Relaxed point defects in K2Mg2PAs (P4mm)

Each is one defect in a periodic cell, named by the atoms that it adds and removes. Nearby atoms may have rearranged, and its site needn't be the most stable one. Unless it was free, the lattice is the bulk crystal's, which may come from another functional.

Mg in place of one As atom (As7K16Mg17P8, charge -2, atomic moments summing to 0.3 μB), relaxed in r2SCAN:
48
Lattice="0 8.9937 -7.6668 8.9937 0 -7.6668 -8.9937 0 -7.6668" pbc="T T T"
P -0.01 8.989 -21.686
K -0.067 8.933 -18.195
K 4.58 8.9 -18.231
K -0.015 4.501 -18.117
K -4.498 8.98 -18.117
As -2.256 6.741 -16.828
As 2.252 6.734 -16.825
Mg -0.018 2.243 -15.403
Mg 2.242 4.505 -15.402
Mg -6.756 8.979 -15.403
Mg -2.279 4.477 -15.349
Mg -4.521 6.717 -15.348
Mg 0.008 6.766 -15.348
Mg 4.494 6.753 -15.329
Mg 6.726 8.986 -15.331
P -0.019 4.504 -14.032
P 4.489 4.495 -14.019
P -4.496 8.98 -14.034
P -4.483 4.514 -13.906
P -0.031 8.969 -13.906
P 4.566 8.914 -13.835
K 2.239 2.246 -12.925
K -2.258 6.741 -12.677
K -2.187 2.236 -12.626
K 2.25 6.671 -12.626
K 6.735 6.743 -12.599
K -6.765 6.816 -12.626
K -0.099 4.582 -10.566
K -4.491 4.507 -10.464
K 4.549 4.549 -10.528
K -0.023 8.974 -10.464
Mg 2.24 2.245 -9.584
As -6.753 2.245 -9.201
As 6.749 2.234 -9.159
As -2.267 2.256 -9.159
As -2.257 6.741 -9.163
As 2.228 6.749 -9.158
Mg -2.234 0.013 -7.682
Mg 2.304 0.068 -7.679
Mg -4.495 2.247 -7.736
Mg 4.419 2.181 -7.683
Mg 0.061 2.309 -7.682
Mg 2.175 4.421 -7.678
Mg -2.246 4.499 -7.663
Mg -0.014 6.731 -7.662
P -0.088 4.573 -6.165
K 2.24 2.245 -4.985
K -2.329 2.256 -4.96

One As vacancy (As15K32Mg32P16, charge +3), relaxed in r2SCAN:
95
Lattice="8.9937 8.9937 -7.6668 8.9937 -8.9937 -7.6668 -8.9937 8.9937 -7.6668" pbc="T T T"
K 6.742 6.742 -20.322
K 11.242 6.73 -20.334
K 6.73 11.241 -20.334
K 9.001 4.491 -18.153
K 13.485 4.49 -18.152
K 8.873 8.873 -18.21
K 4.491 9.001 -18.153
K 4.49 13.485 -18.152
K 4.487 4.486 -18.136
As 2.249 2.248 -16.809
As 6.743 2.248 -16.824
As 11.242 2.249 -16.838
As 2.249 6.743 -16.823
As 6.729 6.729 -16.841
As 2.249 11.242 -16.839
Mg 4.5 2.248 -15.354
Mg 8.992 2.248 -15.369
Mg 13.493 2.248 -15.369
Mg 2.248 4.5 -15.354
Mg 8.955 6.694 -15.389
Mg 2.248 8.992 -15.369
Mg 6.695 8.955 -15.389
Mg 2.248 13.492 -15.369
Mg 6.734 0.015 -15.345
Mg 11.242 0.014 -15.341
Mg 15.749 0.015 -15.345
Mg 6.735 4.482 -15.345
Mg 11.242 4.482 -15.341
Mg 0.016 6.734 -15.345
Mg 4.482 6.735 -15.345
Mg 0.014 11.242 -15.341
Mg 4.482 11.242 -15.34
Mg 0.015 15.749 -15.345
P 0.002 0.002 -13.961
P 4.495 0.002 -13.961
P 9.001 -0.013 -13.984
P 13.482 -0.012 -13.984
P 0.002 4.495 -13.961
P 4.496 4.496 -13.962
P 9.001 4.509 -13.984
P -0.012 9.001 -13.984
P 4.509 9.001 -13.984
P -0.012 13.482 -13.984
K 2.247 2.247 -12.776
K 6.747 -2.251 -12.655
K 6.759 2.248 -12.667
K -2.251 6.747 -12.655
K 6.747 6.747 -12.654
K 2.248 6.759 -12.667
K 11.242 2.248 -12.64
K 2.248 11.242 -12.64
K 11.242 -2.102 -12.539
K 11.243 6.598 -12.54
K -2.102 11.242 -12.54
K 6.598 11.243 -12.54
K 9.005 -4.506 -10.468
K 4.619 -0.122 -10.543
K 9.002 0.007 -10.487
K 9.002 4.491 -10.486
K -0.122 4.619 -10.542
K 4.618 4.617 -10.543
K -4.506 9.004 -10.468
K 0.007 9.002 -10.487
K 4.491 9.002 -10.486
As 6.748 -6.746 -9.156
As 6.762 -2.265 -9.174
As 2.248 -2.182 -9.191
As -2.182 2.248 -9.19
As 6.678 2.249 -9.191
As -6.745 6.748 -9.157
As 2.249 6.678 -9.191
As -2.265 6.762 -9.174
As 6.762 6.762 -9.174
Mg 8.991 -6.745 -7.688
Mg 6.756 -4.513 -7.678
Mg 4.536 -2.299 -7.722
Mg 6.796 -0.039 -7.722
Mg -2.299 4.535 -7.722
Mg 6.796 4.536 -7.722
Mg -4.512 6.756 -7.678
Mg -0.038 6.796 -7.722
Mg 4.536 6.796 -7.722
Mg -6.745 8.991 -7.688
Mg 2.25 -0.275 -7.452
Mg -0.275 2.249 -7.452
Mg 4.772 2.248 -7.451
Mg 2.248 4.772 -7.451
P 4.489 -4.485 -6.318
P 0.025 0.025 -6.333
P 4.473 0.024 -6.331
P -4.485 4.489 -6.318
P 0.024 4.473 -6.331
P 4.473 4.473 -6.332
K 2.249 2.248 -4.862
K 0.012 0.012 -2.804

P in place of one Mg atom (As16K32Mg31P17, charge +3), relaxed in r2SCAN:
96
Lattice="8.9937 8.9937 -7.6668 8.9937 -8.9937 -7.6668 -8.9937 8.9937 -7.6668" pbc="T T T"
K 6.682 6.68 -20.286
K 11.241 6.682 -20.248
K 4.53 4.515 -18.158
K 9.011 4.497 -18.131
K 13.477 4.497 -18.13
K 4.496 8.994 -18.137
As 11.242 2.243 -16.811
As 6.734 2.258 -16.833
As 2.248 6.668 -16.829
As 6.75 6.747 -16.836
As 2.249 11.319 -16.829
As 2.248 1.972 -16.696
Mg 4.509 6.752 -15.362
Mg 4.509 11.234 -15.362
Mg 4.561 2.323 -15.348
Mg 9.006 2.265 -15.338
Mg 13.479 2.264 -15.339
Mg 6.774 4.528 -15.349
Mg 11.243 4.506 -15.343
Mg 9.002 6.752 -15.348
Mg 2.249 8.993 -15.347
Mg 6.751 8.994 -15.349
Mg 2.249 4.553 -15.214
Mg 2.249 13.434 -15.214
P 0.378 -0.001 -14.155
P 4.117 -0.001 -14.154
P 8.928 0 -13.973
P 13.555 -0.001 -13.974
P -0.006 4.484 -13.959
P 4.504 4.484 -13.96
P 8.994 4.502 -13.961
P 0.012 8.993 -13.991
P 4.486 8.993 -13.992
P -0.006 13.502 -13.959
K 6.808 -2.312 -12.619
K 11.242 -2.252 -12.64
K -2.311 2.311 -12.62
K 2.247 2.31 -12.582
K 6.808 2.312 -12.62
K 11.242 2.25 -12.64
K -2.247 6.756 -12.649
K 2.248 6.787 -12.605
K 6.743 6.757 -12.649
K -2.247 11.23 -12.649
K 2.248 11.199 -12.605
K 6.742 11.23 -12.649
K 8.962 -4.479 -10.49
K 0.027 0 -10.453
K 4.473 0 -10.453
K 8.998 0 -10.471
K -4.464 4.479 -10.491
K 0.016 4.498 -10.465
K 4.482 4.497 -10.464
K 8.962 4.479 -10.49
K -4.427 8.994 -10.535
K 0.041 8.994 -10.515
K 4.457 8.994 -10.516
K 8.926 8.994 -10.537
As 6.757 -6.736 -9.166
As 2.249 -2.249 -9.159
As 6.741 -2.248 -9.168
As -2.243 2.247 -9.169
As 2.248 2.248 -9.16
As 6.741 2.246 -9.169
As -2.26 6.735 -9.166
As 6.757 6.735 -9.167
As 2.248 6.75 -9.144
As -6.746 7.022 -9.029
Mg -2.162 8.994 -7.83
Mg 6.661 8.993 -7.829
Mg 8.93 -6.67 -7.681
Mg 6.718 -4.467 -7.681
Mg 4.49 -2.243 -7.681
Mg 8.982 -2.241 -7.694
Mg 2.249 0 -7.687
Mg 6.74 0 -7.683
Mg 0.008 2.242 -7.681
Mg 4.49 2.242 -7.682
Mg 8.982 2.24 -7.695
Mg -2.22 4.466 -7.682
Mg 2.249 4.487 -7.676
Mg 6.718 4.466 -7.682
Mg -4.433 6.67 -7.681
Mg 0.012 6.728 -7.671
Mg 4.486 6.729 -7.672
Mg 8.93 6.669 -7.681
P -6.745 8.993 -7.698
Mg 2.248 8.993 -7.694
P 4.498 -4.493 -6.295
P 0.002 0 -6.307
P 4.495 0 -6.308
P -4.49 4.51 -6.293
P 0 4.491 -6.294
P 4.498 4.492 -6.296
K 2.248 -2.22 -5.008
K 2.248 2.219 -5.009

Mg in place of one K atom (As16K31Mg33P16, charge +1), relaxed in r2SCAN:
96
Lattice="8.9937 8.9937 -7.6668 8.9937 -8.9937 -7.6668 -8.9937 8.9937 -7.6668" pbc="T T T"
K 6.85 6.851 -20.272
K 6.849 11.136 -20.272
K 8.996 4.528 -18.151
K 4.527 8.995 -18.152
K 4.528 4.527 -18.14
Mg 8.986 8.992 -17.034
As 2.262 2.262 -16.84
As 6.756 2.267 -16.822
As 11.232 2.267 -16.822
As 2.268 6.755 -16.821
As 6.857 6.858 -16.804
As 2.268 11.232 -16.821
Mg 8.994 2.233 -15.344
Mg 4.496 2.255 -15.346
Mg 13.491 2.255 -15.347
Mg 2.256 4.495 -15.345
Mg 6.769 4.487 -15.33
Mg 11.22 4.487 -15.33
Mg 4.488 6.768 -15.329
Mg 2.234 8.994 -15.343
Mg 4.488 11.219 -15.329
Mg 2.256 13.493 -15.344
Mg 8.995 6.66 -15.201
Mg 6.66 8.994 -15.199
P 0 0 -14.04
P 4.492 0 -13.978
P 8.993 0 -13.963
P 13.495 0 -13.981
P 0.001 4.491 -13.979
P 4.522 4.521 -13.99
P 0 8.993 -13.962
P 0.001 13.496 -13.978
P 8.994 4.462 -13.913
P 4.462 8.994 -13.913
K 6.736 -2.231 -12.623
K 11.252 -2.231 -12.625
K 2.142 -2.14 -12.602
K 2.142 2.139 -12.602
K 6.736 2.23 -12.624
K 11.251 2.229 -12.625
K -2.23 6.734 -12.624
K 2.231 6.734 -12.623
K 6.699 6.698 -12.569
K -2.23 11.253 -12.624
K 2.231 11.252 -12.624
K 4.469 -4.465 -10.473
K 8.995 -4.47 -10.455
K 4.469 0 -10.483
K 8.995 0.001 -10.47
K -4.466 4.468 -10.473
K 0.001 4.467 -10.485
K 4.469 4.466 -10.473
K 8.995 4.471 -10.455
K -4.47 8.994 -10.455
K 0 8.994 -10.471
K 4.471 8.994 -10.456
As 6.733 -6.732 -9.174
As 6.728 -2.239 -9.154
As 6.728 2.238 -9.154
As -6.732 6.732 -9.173
As -2.238 6.726 -9.155
As 2.238 6.726 -9.155
As 6.733 6.732 -9.174
As 2.139 -2.139 -9.136
As -2.137 2.137 -9.137
As 2.139 2.138 -9.136
Mg 8.994 -6.741 -7.715
Mg 6.74 -4.498 -7.679
Mg 4.507 -2.226 -7.661
Mg 8.995 -2.249 -7.674
Mg 6.761 0 -7.675
Mg 4.507 2.225 -7.661
Mg 8.995 2.249 -7.674
Mg -2.225 4.506 -7.663
Mg 2.226 4.506 -7.663
Mg 6.739 4.498 -7.679
Mg -4.498 6.739 -7.679
Mg 4.498 6.738 -7.68
Mg 8.994 6.741 -7.715
Mg 0 6.76 -7.677
Mg -6.741 8.994 -7.716
Mg -2.249 8.993 -7.674
Mg 2.248 8.993 -7.675
Mg 6.741 8.994 -7.716
Mg 2.333 0 -7.536
Mg 0.001 2.333 -7.535
P 4.474 -4.474 -6.323
P 0.001 0 -6.334
P -4.472 4.473 -6.323
P 4.473 4.473 -6.323
P 4.532 0 -6.245
P 0 4.531 -6.247
K 2.295 -2.295 -4.902
K -2.295 2.295 -4.902
K 2.295 2.294 -4.903
K 0.001 0.001 -2.809

One P vacancy (As16K32Mg32P15, charge +3), relaxed in r2SCAN:
95
Lattice="8.9937 8.9937 -7.6668 8.9937 -8.9937 -7.6668 -8.9937 8.9937 -7.6668" pbc="T T T"
K 6.604 6.605 -20.272
K 4.496 4.496 -18.141
K 8.994 4.491 -18.136
K 4.491 8.994 -18.136
As 6.749 6.749 -16.852
As 2.237 2.236 -16.81
As 6.739 2.248 -16.838
As 11.248 2.247 -16.838
As 2.247 6.739 -16.838
As 2.247 11.248 -16.838
Mg 6.764 4.512 -15.368
Mg 11.223 4.512 -15.368
Mg 8.994 6.742 -15.356
Mg 4.512 6.765 -15.368
Mg 6.742 8.994 -15.357
Mg 4.512 11.223 -15.368
Mg 4.559 2.297 -15.326
Mg 8.994 2.253 -15.349
Mg 13.428 2.297 -15.326
Mg 2.297 4.56 -15.326
Mg 2.253 8.994 -15.349
Mg 2.297 13.428 -15.326
P 4.466 0 -13.965
P 8.994 0 -13.988
P 13.521 0 -13.965
P 0 4.466 -13.965
P 4.516 4.516 -13.971
P 8.994 4.499 -13.988
P 0 8.994 -13.988
P 4.499 8.994 -13.988
P 0 13.521 -13.965
K 6.75 6.751 -12.665
K 2.389 -2.39 -12.605
K 6.765 -2.239 -12.643
K 11.222 -2.239 -12.643
K 6.765 2.238 -12.643
K 11.221 2.238 -12.643
K -2.391 2.39 -12.606
K 2.389 2.39 -12.606
K -2.24 6.765 -12.643
K 2.238 6.765 -12.643
K -2.239 11.222 -12.643
K 2.238 11.222 -12.643
K 8.994 -4.37 -10.603
K 8.994 4.371 -10.603
K -4.369 8.994 -10.603
K 4.37 8.994 -10.604
K 4.499 -4.498 -10.473
K 4.504 0 -10.47
K 8.994 0.001 -10.502
K -4.498 4.499 -10.473
K 0 4.504 -10.469
K 4.499 4.499 -10.473
K 0.001 8.994 -10.502
K 0.002 0.001 -10.325
As 6.747 -2.255 -9.171
As 2.245 -2.245 -9.186
As -2.245 2.245 -9.186
As 2.245 2.246 -9.187
As 6.747 2.255 -9.171
As -2.255 6.747 -9.171
As 2.255 6.747 -9.171
As 6.757 -6.757 -9.144
As -6.757 6.757 -9.144
As 6.757 6.757 -9.144
Mg 8.993 -6.42 -7.93
Mg 8.994 6.42 -7.931
Mg -6.42 8.993 -7.93
Mg 6.42 8.994 -7.931
Mg 6.697 -4.434 -7.659
Mg 4.482 -2.229 -7.701
Mg 8.994 -2.227 -7.714
Mg 2.251 0 -7.69
Mg 6.74 0 -7.682
Mg 4.482 2.229 -7.701
Mg 8.994 2.227 -7.714
Mg 0 2.251 -7.69
Mg 6.696 4.435 -7.659
Mg -2.229 4.482 -7.701
Mg 2.229 4.483 -7.701
Mg -4.434 6.697 -7.659
Mg 0 6.741 -7.682
Mg 4.434 6.696 -7.659
Mg -2.227 8.994 -7.714
Mg 2.227 8.994 -7.714
P 4.477 -4.477 -6.305
P 0 0 -6.33
P 4.495 0 -6.321
P -4.477 4.478 -6.305
P 0 4.495 -6.321
P 4.477 4.478 -6.305
K 2.242 -2.243 -4.998
K -2.243 2.242 -4.998
K 2.242 2.243 -4.998
K 0.001 0 -2.913

As in place of one Mg atom (As17K32Mg31P16, charge +3), relaxed in r2SCAN:
96
Lattice="8.9937 8.9937 -7.6668 8.9937 -8.9937 -7.6668 -8.9937 8.9937 -7.6668" pbc="T T T"
K 6.708 6.7 -20.295
K 11.242 6.688 -20.251
K 4.538 4.52 -18.175
K 4.498 8.994 -18.155
K 9.006 4.494 -18.141
K 13.48 4.494 -18.139
As 2.248 2.069 -16.752
As 11.242 2.24 -16.812
As 6.735 2.259 -16.845
As 2.249 6.677 -16.831
As 6.747 6.744 -16.846
As 11.242 6.742 -16.834
As 2.249 11.311 -16.831
Mg 4.568 2.336 -15.36
Mg 6.777 4.529 -15.355
Mg 11.242 4.505 -15.352
Mg 4.511 6.75 -15.371
Mg 8.999 6.755 -15.358
Mg 6.758 8.994 -15.363
Mg 4.511 11.237 -15.371
Mg 9 2.266 -15.341
Mg 13.485 2.266 -15.341
Mg 2.249 8.994 -15.342
Mg 2.248 4.554 -15.229
Mg 2.248 13.433 -15.228
P 0.262 0 -14.102
P 4.233 0.001 -14.102
P 8.925 0 -13.987
P 13.557 0 -13.987
P -0.007 4.486 -13.967
P 4.503 4.487 -13.967
P 8.994 4.503 -13.967
P 0.007 8.994 -14.005
P 4.492 8.994 -14.005
P -0.008 13.502 -13.967
K -2.241 6.755 -12.655
K 6.736 6.754 -12.654
K -2.241 11.231 -12.655
K 6.736 11.233 -12.654
K 6.779 -2.295 -12.627
K 11.242 -2.25 -12.642
K 11.242 2.25 -12.642
K -2.285 2.293 -12.628
K 2.248 2.306 -12.583
K 6.78 2.294 -12.627
K 2.248 6.784 -12.612
K 2.248 11.203 -12.612
K -4.435 8.994 -10.553
K 8.934 8.994 -10.551
K 8.956 -4.475 -10.509
K 8.994 0 -10.487
K -4.456 4.474 -10.508
K 0.013 4.501 -10.474
K 4.486 4.501 -10.472
K 8.955 4.476 -10.509
K 0.034 8.994 -10.522
K 4.465 8.994 -10.522
K 0.019 0.001 -10.442
K 4.478 0.001 -10.439
As 6.756 -6.735 -9.178
As 6.745 -2.249 -9.179
As -2.247 2.25 -9.179
As 6.745 2.25 -9.179
As 2.248 2.252 -9.168
As -2.259 6.734 -9.178
As 6.756 6.735 -9.178
As 2.249 6.754 -9.145
As -6.745 6.925 -9.086
Mg -2.177 8.994 -7.829
Mg 6.674 8.994 -7.828
Mg 8.922 -6.658 -7.693
Mg 6.713 -4.465 -7.688
Mg 4.491 -2.239 -7.692
Mg 8.98 -2.244 -7.704
Mg 2.248 0 -7.692
Mg 6.734 0 -7.697
Mg 0.005 2.239 -7.691
Mg 4.492 2.239 -7.692
Mg 8.98 2.244 -7.704
Mg -2.217 4.465 -7.688
Mg 2.248 4.489 -7.686
Mg 6.713 4.465 -7.689
Mg -4.426 6.658 -7.692
Mg 0.006 6.727 -7.674
Mg 4.491 6.728 -7.674
Mg 8.922 6.658 -7.693
As -6.745 8.993 -7.711
Mg 2.248 8.994 -7.7
P 4.496 -4.49 -6.301
P 0.001 0 -6.302
P 4.495 0 -6.305
P -4.49 4.507 -6.3
P 0.001 4.49 -6.3
P 4.497 4.49 -6.301
K 2.247 -2.235 -5.01
K 2.247 2.235 -5.01

One As vacancy (As15K32Mg32P16, charge +2, atomic moments summing to 0.2 μB), relaxed in r2SCAN:
95
Lattice="8.9937 8.9937 -7.6668 8.9937 -8.9937 -7.6668 -8.9937 8.9937 -7.6668" pbc="T T T"
K 6.744 6.744 -20.307
K 11.24 6.733 -20.318
K 6.732 11.24 -20.318
K 8.909 8.909 -18.18
K 4.493 4.492 -18.128
K 8.996 4.491 -18.142
K 13.49 4.492 -18.139
K 4.491 8.996 -18.142
K 4.492 13.49 -18.139
As 2.248 2.248 -16.805
As 6.745 2.249 -16.815
As 11.242 2.248 -16.824
As 2.249 6.745 -16.815
As 6.738 6.738 -16.825
As 2.248 11.242 -16.824
Mg 8.994 2.249 -15.351
Mg 13.49 2.248 -15.351
Mg 8.975 6.719 -15.363
Mg 2.249 8.994 -15.351
Mg 6.719 8.975 -15.363
Mg 2.248 13.49 -15.351
Mg 6.74 0.008 -15.337
Mg 15.741 0.007 -15.337
Mg 4.5 2.248 -15.344
Mg 2.248 4.5 -15.344
Mg 6.743 4.489 -15.338
Mg 11.242 4.494 -15.335
Mg 0.008 6.74 -15.337
Mg 4.489 6.742 -15.338
Mg 4.493 11.242 -15.335
Mg 0.007 15.741 -15.337
P 0.001 0.001 -13.956
P 4.496 0.001 -13.953
P 9 -0.011 -13.97
P 13.482 -0.012 -13.971
P 0.001 4.496 -13.953
P 4.496 4.496 -13.957
P 9.002 4.508 -13.971
P -0.011 9 -13.97
P 4.508 9.002 -13.971
P -0.012 13.482 -13.971
K 2.247 2.247 -12.721
K 6.757 2.25 -12.651
K 2.25 6.757 -12.651
K 6.745 -2.25 -12.638
K 11.243 -2.166 -12.566
K 11.241 2.248 -12.629
K -2.25 6.745 -12.639
K 6.745 6.745 -12.639
K 11.24 6.661 -12.566
K -2.166 11.243 -12.567
K 2.248 11.242 -12.629
K 6.66 11.24 -12.566
K 8.998 -4.499 -10.456
K 4.585 -0.088 -10.512
K 9 0.001 -10.473
K 9 4.496 -10.475
K -0.088 4.584 -10.512
K 4.582 4.582 -10.514
K -4.499 8.997 -10.455
K 0.001 9 -10.473
K 4.496 9 -10.475
As 6.754 -2.257 -9.156
As 2.248 -2.188 -9.175
As -2.188 2.249 -9.174
As 6.685 2.248 -9.175
As 2.248 6.684 -9.175
As -2.257 6.754 -9.156
As 6.753 6.753 -9.158
As 6.746 -6.746 -9.148
As -6.746 6.746 -9.148
Mg 8.99 -6.745 -7.677
Mg 6.75 -4.505 -7.671
Mg 4.516 -2.275 -7.696
Mg 6.772 -0.02 -7.696
Mg 8.997 2.248 -7.668
Mg -2.275 4.516 -7.696
Mg 6.771 4.516 -7.697
Mg -4.505 6.75 -7.671
Mg -0.02 6.772 -7.696
Mg 4.516 6.771 -7.696
Mg -6.745 8.99 -7.677
Mg 2.248 8.997 -7.668
Mg 2.249 -0.138 -7.535
Mg -0.138 2.249 -7.534
Mg 4.635 2.248 -7.535
Mg 2.248 4.635 -7.535
P 4.49 -4.486 -6.305
P 0.018 0.018 -6.31
P 4.48 0.017 -6.309
P -4.486 4.49 -6.305
P 0.017 4.48 -6.309
P 4.479 4.479 -6.311
K 2.248 2.248 -4.874
K 0.005 0.005 -2.795

One P vacancy (As16K32Mg32P15, charge +2, atomic moments summing to 0.2 μB), relaxed in r2SCAN:
95
Lattice="8.9937 8.9937 -7.6668 8.9937 -8.9937 -7.6668 -8.9937 8.9937 -7.6668" pbc="T T T"
K 6.643 6.643 -20.283
K 4.496 4.496 -18.146
K 8.994 4.493 -18.143
K 4.493 8.993 -18.142
As 2.238 2.238 -16.822
As 6.74 2.247 -16.84
As 11.247 2.247 -16.841
As 2.247 6.74 -16.84
As 6.747 6.747 -16.849
As 2.247 11.247 -16.841
Mg 8.993 2.252 -15.356
Mg 6.757 4.505 -15.366
Mg 11.23 4.505 -15.368
Mg 8.994 6.743 -15.359
Mg 4.505 6.757 -15.366
Mg 2.251 8.994 -15.356
Mg 6.743 8.994 -15.359
Mg 4.505 11.23 -15.368
Mg 4.535 2.275 -15.342
Mg 13.452 2.275 -15.342
Mg 2.275 4.535 -15.342
Mg 2.275 13.452 -15.343
P 4.469 0 -13.969
P 8.994 0 -13.989
P 13.519 0 -13.968
P 0 4.469 -13.969
P 4.506 4.506 -13.979
P 8.994 4.498 -13.987
P 0 8.994 -13.989
P 4.498 8.994 -13.987
P 0.001 13.519 -13.969
K 6.747 6.748 -12.662
K 2.351 -2.352 -12.618
K 6.761 -2.244 -12.647
K 11.225 -2.244 -12.646
K 6.761 2.243 -12.646
K 11.226 2.243 -12.647
K -2.352 2.351 -12.618
K 2.351 2.351 -12.618
K -2.244 6.761 -12.647
K 2.243 6.761 -12.646
K -2.244 11.226 -12.647
K 2.243 11.226 -12.647
K 8.994 -4.422 -10.558
K 8.994 4.423 -10.558
K -4.422 8.994 -10.558
K 4.423 8.994 -10.558
K 4.498 -4.497 -10.479
K 4.502 0.001 -10.476
K 8.994 0 -10.498
K -4.497 4.498 -10.48
K 0.001 4.502 -10.476
K 4.499 4.498 -10.478
K 0.001 8.994 -10.498
K 0.001 0.001 -10.384
As 6.755 -6.755 -9.156
As 6.747 -2.254 -9.174
As 2.246 -2.246 -9.183
As -2.247 2.247 -9.183
As 2.247 2.247 -9.182
As 6.747 2.254 -9.173
As -2.254 6.747 -9.174
As 2.254 6.747 -9.173
As -6.755 6.755 -9.156
As 6.755 6.755 -9.155
Mg 8.993 -6.556 -7.835
Mg 8.994 6.556 -7.835
Mg -6.556 8.993 -7.835
Mg 6.556 8.994 -7.835
Mg 6.718 -4.458 -7.676
Mg 4.489 -2.237 -7.701
Mg 8.994 -2.238 -7.71
Mg 2.251 0 -7.692
Mg 6.742 0 -7.69
Mg 4.489 2.237 -7.7
Mg 8.994 2.238 -7.709
Mg 0 2.251 -7.692
Mg -2.237 4.489 -7.701
Mg 2.237 4.489 -7.7
Mg 6.718 4.459 -7.675
Mg -4.458 6.718 -7.676
Mg 0 6.742 -7.69
Mg 4.458 6.719 -7.675
Mg -2.237 8.994 -7.71
Mg 2.238 8.994 -7.709
P 4.487 -4.487 -6.314
P 0 0 -6.325
P 4.496 0 -6.32
P -4.487 4.488 -6.314
P 0 4.496 -6.32
P 4.488 4.488 -6.313
K 2.246 -2.247 -4.996
K -2.247 2.246 -4.996
K 2.245 2.245 -4.995
K 0 0.001 -2.89

One K vacancy (As16K31Mg32P16, charge -1), relaxed in r2SCAN:
95
Lattice="8.9937 8.9937 -7.6668 8.9937 -8.9937 -7.6668 -8.9937 8.9937 -7.6668" pbc="T T T"
P 8.947 8.947 -21.667
K 6.748 6.748 -20.316
K 8.989 4.506 -18.164
K 4.506 8.989 -18.164
K 4.481 4.481 -18.109
As 11.242 2.248 -16.857
As 6.764 6.764 -16.868
As 2.248 11.242 -16.857
As 2.249 2.249 -16.806
As 6.733 2.248 -16.828
As 2.248 6.734 -16.828
Mg 8.989 2.248 -15.375
Mg 13.495 2.249 -15.375
Mg 6.749 4.509 -15.375
Mg 11.242 4.504 -15.374
Mg 4.509 6.75 -15.375
Mg 8.995 6.762 -15.378
Mg 2.248 8.989 -15.375
Mg 6.762 8.995 -15.378
Mg 4.504 11.242 -15.374
Mg 2.248 13.495 -15.375
Mg 2.248 0.038 -15.261
Mg 0.038 2.249 -15.261
Mg 4.458 2.248 -15.26
Mg 2.248 4.458 -15.261
P 4.543 -0.047 -13.998
P 9.003 -0.003 -13.997
P 13.482 -0.002 -13.997
P -0.047 4.543 -13.998
P 4.543 4.544 -13.998
P 9.002 4.5 -13.997
P 13.481 4.5 -13.998
P -0.004 9.003 -13.997
P 4.5 9.002 -13.997
P 8.985 8.985 -13.954
P -0.003 13.482 -13.997
P 4.5 13.481 -13.997
K 2.248 -2.235 -12.665
K -2.235 2.249 -12.666
K 6.73 2.248 -12.665
K 11.242 2.248 -12.667
K 2.247 6.731 -12.665
K 2.247 11.242 -12.667
K 6.741 -2.245 -12.648
K 11.242 -2.249 -12.642
K -2.246 6.741 -12.648
K 6.741 6.741 -12.649
K -2.25 11.242 -12.642
K 0.128 0.128 -10.597
K 4.37 0.127 -10.598
K 0.127 4.37 -10.598
K 4.37 4.371 -10.596
K 4.504 -4.487 -10.496
K 8.985 -0.005 -10.497
K -4.487 4.504 -10.497
K 8.985 4.502 -10.497
K -0.005 8.985 -10.497
K 4.503 8.985 -10.497
K 9.01 -4.513 -10.441
K -4.513 9.01 -10.442
As 6.757 -6.745 -9.162
As 2.248 -2.233 -9.182
As 6.726 -2.229 -9.201
As -2.234 2.248 -9.182
As 6.73 2.249 -9.182
As -2.23 6.726 -9.201
As 2.248 6.73 -9.182
As 6.726 6.726 -9.202
As -6.745 6.757 -9.162
As 2.248 2.249 -9.074
Mg 6.741 -4.485 -7.708
Mg 4.495 -2.231 -7.712
Mg 8.981 -2.244 -7.708
Mg 2.248 0.004 -7.662
Mg 6.728 0.002 -7.711
Mg 0.004 2.249 -7.661
Mg 4.492 2.248 -7.661
Mg 8.986 2.249 -7.707
Mg -2.232 4.495 -7.712
Mg 2.248 4.493 -7.661
Mg 6.728 4.495 -7.712
Mg -4.485 6.741 -7.708
Mg 0.001 6.728 -7.711
Mg 4.495 6.729 -7.712
Mg 8.981 6.741 -7.709
Mg -2.244 8.981 -7.708
Mg 2.249 8.986 -7.707
Mg 6.741 8.982 -7.709
P 4.505 -0.009 -6.287
P -0.009 4.506 -6.287
P 4.505 4.506 -6.288
K 2.247 -2.248 -4.976
K -2.249 2.248 -4.976
K 2.247 2.248 -4.967
K 0.018 0.017 -2.775
